Relaxed surfaces of Sr5Ni2Bi (I4/mcm)

Miller indices refer to the conventional cell with roughly a = 8.3 Å, c = 15.6 Å. A slab's termination, or an adsorbate's site, needn't be the most stable one. Unless it was free, the lattice is the bulk crystal's, which may come from another functional.

A (001) slab with H added as an adsorbate (2 Bi, 1 H, 4 Ni and 10 Sr atoms, net moment 0.1 μB), relaxed in r2SCAN with the first 6 atoms held:
17
Lattice="8.2537 0 0 0 8.2537 0 0 0 21.3866" pbc="T T F"
Bi 0 0 7
Bi 4.127 4.127 7
Sr 2.702 1.425 8.258
Sr 6.829 2.702 8.258
Sr 1.425 5.552 8.258
Sr 5.552 6.829 8.258
Sr 0.007 0.017 10.354
Sr 4.101 4.128 10.355
Ni 4.915 0.828 10.659
Ni 7.446 4.95 10.683
Ni 3.305 7.461 10.663
Ni 0.797 3.332 10.872
H 0.946 3.191 12.455
Sr 5.556 6.828 12.536
Sr 2.693 1.442 12.604
Sr 6.75 2.677 12.586
Sr 1.454 5.639 12.601

A (001) slab with H added as an adsorbate (2 Bi, 1 H, 4 Ni and 10 Sr atoms, net moment 0.1 μB), relaxed in r2SCAN with the first 6 atoms held:
17
Lattice="8.2537 0 0 0 8.2537 0 0 0 21.3866" pbc="T T F"
Bi 0 0 7
Bi 4.127 4.127 7
Sr 2.702 1.425 8.258
Sr 6.829 2.702 8.258
Sr 1.425 5.552 8.258
Sr 5.552 6.829 8.258
Sr 4.128 4.126 10.334
Sr 0.002 0 10.397
Ni 4.949 0.792 10.641
Ni 0.799 3.307 10.643
Ni 7.465 4.948 10.641
Ni 3.308 7.458 10.643
Sr 2.778 1.55 12.536
Sr 6.703 2.776 12.536
Sr 1.554 5.481 12.537
Sr 5.484 6.701 12.537
H 4.143 4.12 12.864

A (001) slab (2 Bi, 4 Ni and 10 Sr atoms, net moment 0.2 μB), relaxed in r2SCAN with the first 6 atoms held:
16
Lattice="8.2537 0 0 0 8.2537 0 0 0 21.3866" pbc="T T F"
Bi 0 0 7
Bi 4.127 4.127 7
Sr 2.702 1.425 8.258
Sr 6.829 2.702 8.258
Sr 1.425 5.552 8.258
Sr 5.552 6.829 8.258
Sr 8.251 0.005 10.347
Sr 4.125 4.128 10.346
Ni 4.932 0.812 10.657
Ni 0.801 3.322 10.653
Ni 7.435 4.939 10.654
Ni 3.314 7.445 10.655
Sr 2.68 1.446 12.539
Sr 6.806 2.688 12.54
Sr 1.436 5.572 12.535
Sr 5.564 6.813 12.541
